Relaxed surfaces of Tl3VO4 (I-43m)

Miller indices refer to the conventional cell with roughly a = 6.8 Å. A slab's termination, or an adsorbate's site, needn't be the most stable one. Unless it was free, the lattice is the bulk crystal's, which may come from another functional.

A (110) slab (12 O, 9 Tl and 3 V atoms), relaxed in r2SCAN with the first 10 atoms held:
24
Lattice="5.8306 0 0 -1.9435 5.4972 0 0 0 28.842" pbc="T T F"
Tl 3.887 1.374 12.041
Tl 0 4.123 12.041
O 3.313 4.685 13.015
V 0 0 14.421
O 1.722 0 14.421
O -0.574 1.624 14.421
Tl 1.944 2.749 14.421
O 3.313 4.685 15.827
Tl 3.887 1.374 16.801
Tl 0 4.123 16.801
Tl 2.717 0.246 7.638
O 0.384 1.072 8.255
O 0.473 3.788 9.313
O 2.636 1.97 9.49
V 0.922 2.121 9.491
Tl 3.502 4.504 9.61
O 0.308 1.562 11.002
O 0.308 1.562 17.84
Tl 3.502 4.504 19.232
O 2.636 1.97 19.352
V 0.922 2.121 19.351
O 0.473 3.788 19.529
O 0.384 1.072 20.587
Tl 2.717 0.246 21.204

A (110) slab (12 O, 9 Tl and 3 V atoms), relaxed in r2SCAN with the first 8 atoms held:
24
Lattice="5.8306 0 0 -1.9435 5.4972 0 0 0 27.868" pbc="T T F"
Tl 3.887 1.374 12.041
Tl 0 4.123 12.041
O 3.313 4.685 13.015
V 0 0 14.421
O 1.722 0 14.421
O -0.574 1.624 14.421
Tl 1.944 2.749 14.421
O 3.313 4.685 15.827
Tl 4.29 1.711 7.136
Tl 0.183 4.615 7.136
O 0.617 0.872 8.146
O 3.049 1.876 9.237
O 0.753 3.5 9.237
V 1.326 1.875 9.388
Tl 3.241 4.583 9.794
O 0.898 1.269 10.894
Tl 3.289 0.489 16.999
Tl -0.636 3.263 16.999
O 1.181 1.67 17.869
O 3.686 2.673 18.657
O 1.292 4.367 18.657
V 1.979 2.798 18.956
Tl 0.222 0.314 19.976
O 1.609 2.275 20.483

A (211) slab (16 O, 12 Tl and 4 V atoms), relaxed in r2SCAN with the first 11 atoms held:
32
Lattice="5.8306 0 0 0 9.5214 0 0 0 25.2415" pbc="T T F"
V 1.944 0 10.841
O 3.666 0 10.841
Tl 1.944 4.761 10.841
Tl 0 2.38 12.215
Tl 0 7.141 12.215
O 1.369 0 12.464
O 3.313 3.354 12.777
O 3.313 6.167 12.777
Tl 3.887 0 13.589
V 3.887 4.761 13.589
O 5.609 4.761 13.589
Tl 1.916 2.661 7.81
Tl 1.916 6.861 7.81
O 0.715 4.761 8.469
Tl 5.089 0 8.839
O 4.042 3.365 8.758
O 4.042 6.157 8.758
V 4.918 4.761 9.16
O 1.246 1.389 10.1
O 1.246 8.133 10.1
O 5.206 4.761 10.866
Tl 1.924 2.434 14.741
Tl 1.924 7.087 14.741
O 3.294 4.761 15.238
O 5.26 1.403 15.915
O 5.26 8.118 15.915
Tl 5.535 4.761 16.173
V 5.827 0 16.723
O 1.733 0 16.876
Tl 3.412 1.826 17.743
Tl 3.412 7.695 17.743
O 4.964 0 18.229

A (321) slab (24 O, 18 Tl and 6 V atoms), relaxed in r2SCAN with the first 19 atoms held:
48
Lattice="5.8306 0 0 -1.9435 14.5441 0 0 0 26.2145" pbc="T T F"
Tl 1.944 2.597 11.042
Tl 3.887 9.869 11.042
O 1.369 8.806 11.41
O -0.574 12.159 11.737
Tl 0 0 11.942
V 1.944 7.272 11.942
O 3.666 7.272 11.942
O 3.313 0.85 12.678
Tl 0 4.675 12.841
Tl 1.944 11.947 12.841
O 3.313 3.612 13.21
O 1.369 6.965 13.536
O -0.221 2.078 13.741
V 3.887 2.078 13.741
Tl 0 9.35 13.741
O 3.313 10.2 14.477
Tl 3.887 6.753 14.641
Tl 0 14.025 14.641
O 3.313 12.962 15.009
O 0.248 2.16 7.11
Tl -0.893 14.34 7.263
O 0.245 4.972 7.7
V 0.655 3.417 8.193
Tl 4.034 1.386 8.538
O 2.351 3.307 8.629
Tl 1.703 10.578 8.554
Tl 0.505 7.123 8.867
O -0.543 11.358 9.06
O -0.327 3.081 9.6
Tl 3.803 5.143 9.601
O -0.549 14.129 9.666
O 1.713 12.433 10.158
V -0.005 12.557 10.16
O 1.41 6.049 10.813
O 3.347 1.777 15.359
O -0.24 11.424 15.635
V 3.861 11.417 15.561
Tl 2.382 4.231 15.762
O -0.301 4.747 15.943
Tl -0.261 2.2 16.409
Tl 1.696 8.849 16.572
O -0.879 7.345 16.952
O 3.107 11.082 17.077
V -0.049 5.868 17.269
Tl 1.463 12.734 17.262
O 1.651 6.199 17.405
O 5.111 5.226 18.666
Tl 3.405 6.89 19.093
